Relaxed structures from a DFT study of C on Ga's site at the As core of the 30° Shockley partial in GaAs (F-43m)

They can include metastable forms and reference structures, such as a clean host or a free molecule. Learned potentials proposed many of the starting structures, and made any amorphous part.

The defect in the dipole's cell (As288CGa287, charge -1), relaxed in r2SCAN:
576
Lattice="21.4436 -19.6645 0.9696 20.3312 19.6645 -0.8532 0 0 16.0337" pbc="T T T"
As 12.496 9.394 -0.362
Ga 28.723 10.223 -0.287
As 17.193 6.127 -0.185
As 24.152 6.127 -0.151
Ga 19.515 6.94 -0.152
Ga 26.456 6.945 -0.206
As 19.494 9.394 -0.161
As 26.426 9.397 -0.204
Ga 14.83 10.208 -0.234
Ga 21.812 10.211 -0.155
As 14.859 12.671 -0.204
Ga 17.25 3.674 -0.123
Ga 24.215 3.673 -0.1
As 21.819 12.664 -0.115
Ga 17.193 13.485 -0.128
Ga 24.13 13.487 -0.14
Ga 15.172 0.404 0.04
As 17.26 15.942 -0.041
As 24.123 15.934 -0.033
Ga 19.594 16.777 -0.009
Ga 26.86 -2.858 0.232
As 12.913 -0.446 0.151
As 10.469 -3.728 0.345
Ga 10.652 -6.191 0.363
As 31.646 -3.587 0.394
Ga 31.626 -6.07 0.494
As 8.378 -7.013 0.623
Ga 6.075 -2.88 0.8
Ga 34.003 -2.808 0.863
As 6.127 -0.418 0.947
Ga 3.895 0.444 0.999
As 41.224 -0.424 1.111
Ga 38.935 0.41 1.165
As 4.216 2.886 1.215
As 34.163 -0.365 1.28
Ga 6.593 3.65 1.274
As 6.642 6.118 1.366
Ga 34.487 3.753 1.499
As 34.525 6.196 1.521
Ga 8.986 6.911 1.552
Ga 11.331 10.246 1.615
As 11.429 2.811 1.699
As 32.189 2.998 1.671
As 13.691 6.128 1.722
Ga 29.911 7.007 1.67
As 29.892 9.446 1.692
Ga 13.742 3.671 1.802
Ga 27.679 3.686 1.848
As 27.623 6.143 1.789
Ga 16.018 6.944 1.805
As 16.005 9.401 1.785
As 22.964 9.391 1.848
Ga 18.33 10.213 1.841
Ga 25.274 10.21 1.812
As 9.537 -0.566 1.941
As 18.426 2.851 1.905
As 25.382 2.858 1.908
Ga 20.739 3.668 1.917
As 20.678 6.121 1.861
Ga 22.991 6.938 1.855
As 18.346 12.669 1.88
As 25.264 12.66 1.852
Ga 20.668 13.488 1.902
As 23.217 -0.42 2.04
As 30.043 -0.408 1.953
Ga 25.518 0.404 2.005
As 20.703 15.944 1.998
Ga 23.014 16.78 1.994
As 16.258 -0.418 2.093
Ga 11.723 0.399 2.12
Ga 18.56 0.4 2.055
As 18.73 -16.79 2.205
Ga 21.043 -15.958 2.176
As 21.108 -13.503 2.245
As 18.786 -6.952 2.25
Ga 21.098 -6.139 2.241
As 14.008 -3.693 2.198
As 21.037 -3.686 2.17
Ga 16.331 -2.873 2.156
Ga 23.35 -2.872 2.18
Ga 16.498 -12.665 2.3
Ga 23.429 -12.686 2.259
As 16.501 -10.217 2.313
As 23.452 -10.229 2.281
Ga 18.81 -9.404 2.275
Ga 25.779 -9.42 2.328
As 25.771 -6.961 2.298
Ga 14.132 -6.139 2.307
As 28.054 -3.68 2.279
Ga 30.375 -2.821 2.319
Ga 11.856 -9.375 2.417
As 11.815 -6.911 2.402
Ga 28.096 -6.138 2.373
Ga 32.17 0.657 2.375
As 30.453 -10.271 2.48
As 32.797 -6.939 2.534
Ga 9.533 -2.941 2.489
Ga 7.23 -6.175 2.642
As 7.239 -3.738 2.735
Ga 35.139 -6.153 2.758
As 35.195 -3.694 2.846
Ga 37.553 -2.891 2.944
Ga 7.486 0.417 2.853
As 2.817 -0.419 3.006
Ga 0.539 0.421 3.053
As 37.79 -0.436 3.153
Ga 35.508 0.367 3.244
As 7.787 2.836 3.293
As 35.615 2.858 3.452
Ga 33.374 7.013 3.535
Ga 10.165 3.586 3.621
As 10.164 6.071 3.598
As 12.498 9.404 3.65
Ga 31.084 3.852 3.687
As 31.051 6.267 3.676
Ga 12.493 6.929 3.7
Ga 28.738 10.233 3.72
As 14.93 2.851 3.846
As 28.84 2.865 3.84
As 17.192 6.125 3.826
Ga 26.465 6.952 3.801
As 19.492 9.394 3.848
As 26.434 9.403 3.803
Ga 14.83 10.219 3.778
As 14.851 12.682 3.809
As 21.914 2.852 3.93
Ga 17.252 3.67 3.893
Ga 24.217 3.671 3.907
As 24.159 6.126 3.855
Ga 19.513 6.938 3.859
Ga 21.81 10.211 3.857
As 21.818 12.667 3.897
Ga 17.185 13.488 3.889
Ga 24.13 13.491 3.875
As 19.759 -0.419 4.05
Ga 22.055 0.4 4.034
Ga 28.912 0.383 3.977
As 17.234 15.944 3.987
As 24.166 15.948 3.966
Ga 19.561 16.776 4.017
As 26.627 -0.421 4.053
Ga 15.07 0.404 4.087
As 22.18 -16.781 4.178
Ga 17.578 -15.964 4.226
Ga 24.511 -15.951 4.193
Ga 17.618 -6.138 4.247
As 17.541 -3.688 4.159
As 24.532 -3.694 4.207
Ga 19.852 -2.872 4.152
Ga 26.849 -2.867 4.246
As 12.76 -0.434 4.2
As 17.641 -13.506 4.286
As 24.585 -13.497 4.27
Ga 19.951 -12.684 4.256
Ga 26.923 -12.698 4.329
As 19.967 -10.228 4.276
As 26.955 -10.232 4.346
Ga 15.343 -9.403 4.322
Ga 22.284 -9.412 4.28
As 15.314 -6.956 4.294
As 22.267 -6.957 4.255
Ga 24.588 -6.148 4.285
Ga 12.94 -2.883 4.257
As 13.036 -10.211 4.389
As 29.302 -6.938 4.405
As 31.664 -3.584 4.399
Ga 29.289 -9.414 4.456
Ga 10.675 -6.133 4.457
Ga 31.633 -6.069 4.5
As 10.647 -3.666 4.509
As 8.388 -6.987 4.614
Ga 6.15 -2.901 4.774
Ga 34.046 -2.845 4.858
As 6.367 -0.436 4.881
Ga 32.255 0.653 4.859
Ga 4.062 0.419 4.976
As 41.147 -0.423 5.148
Ga 38.862 0.416 5.212
As 4.241 2.878 5.216
As 34.378 -0.429 5.276
Ga 6.592 3.683 5.282
As 6.646 6.143 5.375
Ga 34.508 3.761 5.473
As 34.531 6.202 5.52
As 32.227 2.979 5.636
Ga 8.989 6.929 5.562
Ga 11.332 10.255 5.626
As 11.385 2.78 5.717
As 13.679 6.111 5.734
Ga 29.903 7.011 5.708
As 29.893 9.445 5.712
Ga 13.722 3.645 5.814
Ga 27.669 3.686 5.827
As 27.617 6.142 5.8
Ga 16.01 6.934 5.814
As 16.001 9.394 5.793
Ga 18.328 10.208 5.85
Ga 25.274 10.203 5.821
As 30.242 -0.35 5.947
As 18.441 2.857 5.913
As 25.373 2.856 5.918
Ga 20.749 3.671 5.925
As 20.684 6.124 5.869
Ga 22.996 6.938 5.86
As 22.965 9.389 5.856
As 18.347 12.665 5.887
As 25.264 12.651 5.862
Ga 20.668 13.487 5.911
Ga 18.6 0.407 6.036
Ga 25.48 0.402 6.043
As 20.72 15.943 5.998
Ga 23.035 16.781 5.992
As 16.316 -0.424 6.054
As 23.19 -0.424 6.067
As 18.712 -16.785 6.22
Ga 21.029 -15.954 6.191
Ga 21.096 -6.14 6.249
As 14.134 -3.714 6.229
As 21.032 -3.687 6.172
Ga 16.418 -2.878 6.176
Ga 23.344 -2.875 6.186
As 21.101 -13.498 6.257
Ga 16.504 -12.665 6.302
Ga 23.422 -12.676 6.272
As 16.503 -10.218 6.317
As 23.451 -10.22 6.291
Ga 18.811 -9.404 6.282
Ga 25.78 -9.412 6.338
As 18.786 -6.952 6.255
As 25.777 -6.951 6.307
Ga 14.166 -6.165 6.311
As 28.075 -3.661 6.284
Ga 30.402 -2.784 6.317
Ga 11.629 0.373 6.263
Ga 11.884 -9.447 6.415
As 11.874 -7.014 6.392
Ga 28.106 -6.124 6.38
As 30.454 -10.259 6.491
As 32.794 -6.933 6.547
Ga 9.524 -3.003 6.608
Ga 7.238 -6.208 6.65
As 7.228 -3.771 6.749
Ga 35.136 -6.147 6.781
As 35.181 -3.687 6.886
Ga 37.535 -2.877 6.975
As 2.857 -0.416 6.952
Ga 0.573 0.421 7.015
Ga 7.346 0.43 6.979
As 9.518 -0.616 7.248
As 37.702 -0.416 7.212
Ga 35.408 0.449 7.336
As 7.758 2.852 7.303
As 35.595 2.909 7.474
Ga 10.152 3.595 7.639
As 10.158 6.078 7.607
Ga 33.376 6.99 7.551
Ga 31.083 3.734 7.674
As 31.069 6.186 7.676
Ga 12.491 6.93 7.709
As 12.499 9.406 7.658
Ga 28.732 10.234 7.732
As 14.949 2.847 7.849
As 28.811 2.888 7.839
As 17.198 6.132 7.833
Ga 26.459 6.944 7.814
As 26.433 9.394 7.813
Ga 14.834 10.215 7.787
As 14.863 12.677 7.816
Ga 28.997 0.442 7.911
As 21.914 2.853 7.944
Ga 17.259 3.679 7.896
Ga 24.218 3.673 7.919
As 24.153 6.126 7.867
Ga 19.518 6.943 7.867
As 19.495 9.396 7.858
Ga 21.812 10.211 7.866
As 21.817 12.666 7.907
Ga 17.197 13.489 7.896
Ga 24.13 13.482 7.884
As 26.697 -0.41 8.03
As 17.269 15.945 7.989
As 24.161 15.935 7.975
Ga 19.608 16.776 8.031
As 12.973 -0.467 8.146
As 19.731 -0.417 8.075
Ga 15.214 0.405 8.059
Ga 22.028 0.4 8.058
As 22.188 -16.781 8.178
Ga 17.577 -15.955 8.245
Ga 24.518 -15.954 8.193
As 17.582 -3.69 8.188
As 24.535 -3.686 8.214
Ga 13.005 -2.935 8.25
Ga 19.877 -2.869 8.171
Ga 26.856 -2.859 8.247
As 17.636 -13.497 8.301
As 24.587 -13.498 8.272
Ga 19.948 -12.679 8.27
Ga 26.922 -12.694 8.342
As 19.966 -10.223 8.287
Ga 15.344 -9.419 8.333
Ga 22.283 -9.408 8.291
As 15.329 -6.973 8.309
As 22.268 -6.952 8.265
Ga 17.627 -6.143 8.261
Ga 24.59 -6.143 8.294
As 13.037 -10.233 8.417
As 26.953 -10.23 8.358
As 29.297 -6.938 8.417
Ga 10.751 -6.313 8.445
As 10.782 -3.91 8.426
As 31.644 -3.585 8.412
Ga 29.287 -9.414 8.469
Ga 31.626 -6.068 8.513
As 8.406 -7.001 8.623
Ga 6.13 -2.904 8.787
Ga 34.002 -2.806 8.882
As 6.149 -0.43 8.913
Ga 3.913 0.441 9.01
As 41.218 -0.423 9.137
Ga 38.931 0.412 9.188
As 4.221 2.885 9.23
As 34.162 -0.363 9.299
Ga 6.585 3.681 9.298
As 6.639 6.139 9.392
Ga 34.487 3.753 9.52
As 34.524 6.195 9.546
Ga 8.987 6.917 9.58
Ga 11.331 10.249 9.636
As 11.427 2.795 9.702
As 32.188 2.998 9.69
As 13.691 6.124 9.738
Ga 29.909 7.01 9.689
As 29.898 9.448 9.714
As 9.602 -0.68 9.774
Ga 13.739 3.664 9.812
As 27.624 6.143 9.81
Ga 16.018 6.943 9.822
As 16.008 9.402 9.804
Ga 25.281 10.215 9.828
As 18.431 2.856 9.925
As 25.382 2.859 9.927
Ga 20.743 3.673 9.936
Ga 27.679 3.686 9.867
As 20.682 6.126 9.88
Ga 22.995 6.943 9.872
As 22.971 9.396 9.865
Ga 18.335 10.216 9.861
As 18.356 12.673 9.901
As 25.283 12.663 9.866
Ga 20.68 13.493 9.927
As 30.041 -0.407 9.97
Ga 25.518 0.405 10.024
As 20.76 15.947 10.027
Ga 23.099 16.771 10.036
As 16.282 -0.423 10.116
As 23.219 -0.419 10.062
Ga 11.761 0.374 10.084
Ga 18.574 0.406 10.077
As 18.728 -16.787 10.225
Ga 21.041 -15.957 10.198
As 14.166 -3.727 10.24
As 21.041 -3.684 10.194
Ga 16.433 -2.876 10.19
Ga 23.353 -2.872 10.201
As 21.105 -13.501 10.265
Ga 16.497 -12.665 10.321
Ga 23.427 -12.685 10.281
As 16.501 -10.216 10.336
As 23.449 -10.227 10.301
Ga 18.809 -9.403 10.295
As 18.788 -6.951 10.273
As 25.767 -6.961 10.319
Ga 14.17 -6.172 10.317
Ga 21.099 -6.137 10.262
As 28.049 -3.68 10.297
Ga 30.371 -2.821 10.336
Ga 25.776 -9.419 10.352
Ga 28.093 -6.137 10.392
Ga 9.691 -3.088 10.43
Ga 32.168 0.658 10.393
As 30.453 -10.267 10.502
Ga 11.889 -9.445 10.452
As 11.886 -7.02 10.457
As 32.796 -6.937 10.553
Ga 7.257 -6.182 10.654
As 7.332 -3.747 10.703
Ga 35.139 -6.151 10.778
Ga 7.539 0.393 10.778
As 35.194 -3.693 10.864
Ga 37.552 -2.891 10.965
As 2.837 -0.424 11.018
Ga 0.552 0.417 11.069
As 37.787 -0.436 11.173
Ga 35.505 0.369 11.265
As 7.802 2.813 11.282
As 35.614 2.859 11.475
Ga 10.172 3.554 11.64
As 10.168 6.049 11.616
Ga 33.378 7.005 11.572
Ga 31.083 3.854 11.705
As 31.051 6.269 11.694
Ga 12.491 6.917 11.718
As 12.497 9.396 11.667
Ga 28.749 10.268 11.74
As 17.19 6.121 11.842
Ga 26.47 6.967 11.82
As 26.448 9.421 11.82
Ga 14.829 10.215 11.796
As 14.852 12.679 11.826
As 14.918 2.834 11.858
As 21.918 2.857 11.949
As 28.841 2.865 11.858
Ga 17.242 3.665 11.91
Ga 24.22 3.678 11.925
As 24.165 6.135 11.873
Ga 19.513 6.941 11.878
As 19.501 9.398 11.866
Ga 21.823 10.222 11.876
As 21.846 12.68 11.916
Ga 17.186 13.487 11.905
Ga 24.166 13.509 11.893
Ga 28.912 0.384 11.995
As 17.245 15.943 11.999
As 24.31 15.962 12.01
Ga 19.578 16.772 12.026
As 19.761 -0.417 12.075
As 26.627 -0.421 12.072
Ga 15.041 0.385 12.09
Ga 22.055 0.404 12.056
As 22.188 -16.784 12.195
Ga 17.577 -15.962 12.247
Ga 24.521 -15.957 12.213
As 17.568 -3.687 12.215
As 24.529 -3.693 12.23
Ga 12.883 -2.991 12.178
Ga 19.869 -2.87 12.19
As 12.744 -0.51 12.168
As 17.638 -13.503 12.308
As 24.587 -13.501 12.289
Ga 19.949 -12.682 12.277
As 19.964 -10.225 12.298
Ga 22.281 -9.41 12.3
As 15.319 -6.955 12.335
As 22.265 -6.956 12.277
Ga 17.622 -6.138 12.276
Ga 24.586 -6.147 12.306
Ga 26.847 -2.866 12.266
Ga 26.925 -12.704 12.362
As 13.045 -10.226 12.443
As 26.955 -10.237 12.371
Ga 15.345 -9.4 12.351
As 29.3 -6.939 12.423
Ga 10.726 -6.028 12.399
As 31.66 -3.585 12.416
Ga 29.288 -9.415 12.478
Ga 31.631 -6.069 12.518
As 8.445 -6.949 12.625
As 10.618 -3.615 12.57
Ga 6.354 -2.887 12.808
As 6.421 -0.426 12.846
Ga 34.042 -2.845 12.874
Ga 32.254 0.654 12.877
Ga 4.093 0.409 12.976
As 41.155 -0.426 13.161
Ga 38.868 0.414 13.227
As 4.259 2.866 13.232
As 34.376 -0.43 13.294
Ga 6.623 3.629 13.309
As 6.657 6.103 13.396
Ga 34.509 3.76 13.498
As 34.533 6.201 13.553
Ga 8.992 6.912 13.578
Ga 11.33 10.248 13.642
As 11.338 2.658 13.738
As 32.227 2.98 13.653
As 13.659 6.068 13.749
Ga 29.905 7.02 13.723
As 29.893 9.456 13.728
Ga 13.681 3.584 13.829
Ga 27.67 3.691 13.844
As 27.619 6.147 13.816
Ga 15.993 6.912 13.829
As 15.994 9.378 13.808
Ga 25.308 10.257 13.835
As 18.437 2.858 13.929
As 25.375 2.859 13.935
Ga 20.749 3.678 13.941
As 20.692 6.134 13.885
Ga 23.007 6.958 13.876
As 22.992 9.419 13.873
Ga 18.324 10.201 13.865
As 18.35 12.66 13.901
As 25.336 12.727 13.88
Ga 20.674 13.486 13.922
As 30.242 -0.35 13.964
As 20.739 15.943 14.002
Ga 23.065 16.777 13.988
As 16.285 -0.423 14.071
As 23.191 -0.422 14.087
Ga 18.578 0.406 14.052
Ga 25.481 0.404 14.061
As 18.716 -16.787 14.236
Ga 21.034 -15.957 14.207
As 14.075 -3.694 14.229
As 21.033 -3.686 14.209
Ga 16.371 -2.877 14.202
Ga 23.345 -2.873 14.214
Ga 11.568 0.19 14.247
As 21.103 -13.501 14.274
Ga 16.503 -12.661 14.327
Ga 23.423 -12.678 14.288
As 16.502 -10.212 14.348
As 23.452 -10.222 14.308
Ga 18.809 -9.401 14.306
As 18.784 -6.95 14.285
As 25.778 -6.952 14.325
Ga 14.141 -6.138 14.34
Ga 21.095 -6.139 14.274
As 28.076 -3.661 14.302
Ga 30.402 -2.784 14.334
Ga 11.871 -9.398 14.442
Ga 25.78 -9.413 14.358
As 11.839 -6.958 14.394
Ga 28.106 -6.124 14.398
As 30.454 -10.272 14.506
As 32.793 -6.938 14.563
Ga 7.339 -6.111 14.67
Ga 35.133 -6.15 14.795
As 35.179 -3.69 14.898
As 7.447 -3.613 14.914
Ga 37.532 -2.879 14.981
As 2.878 -0.419 14.956
Ga 7.352 0.321 15.009
Ga 0.589 0.417 15.022
C 9.198 -2.828 15.222
As 37.705 -0.419 15.225
As 9.404 -0.967 15.327
As 7.786 2.762 15.331
Ga 35.41 0.445 15.352
As 35.599 2.904 15.493
As 10.158 6.051 15.619
Ga 33.368 7.013 15.573
Ga 10.157 3.561 15.655
Ga 31.085 3.737 15.69
As 31.069 6.189 15.691
Ga 12.486 6.916 15.721
Ga 28.999 0.444 15.928
As 14.935 2.843 15.866
As 28.813 2.889 15.855
As 26.699 -0.409 16.047
As 21.911 2.852 15.959
As 19.719 -0.417 16.087
Ga 22.02 0.399 16.072
As 22.195 -16.785 16.192
Ga 24.526 -15.959 16.205
As 17.54 -3.685 16.215
As 24.54 -3.686 16.234
Ga 12.829 -2.897 16.191
Ga 19.848 -2.868 16.195
Ga 17.579 -15.957 16.261
As 17.639 -13.5 16.317
As 24.591 -13.503 16.284
Ga 19.95 -12.681 16.286
As 19.97 -10.225 16.304
Ga 22.285 -9.409 16.308
As 15.303 -6.951 16.338
As 22.272 -6.954 16.283
Ga 17.609 -6.137 16.284
Ga 24.593 -6.142 16.311
Ga 26.93 -12.708 16.353
As 13.022 -10.2 16.44
As 26.956 -10.241 16.371
Ga 15.334 -9.4 16.357
As 29.298 -6.942 16.432
Ga 29.288 -9.418 16.482
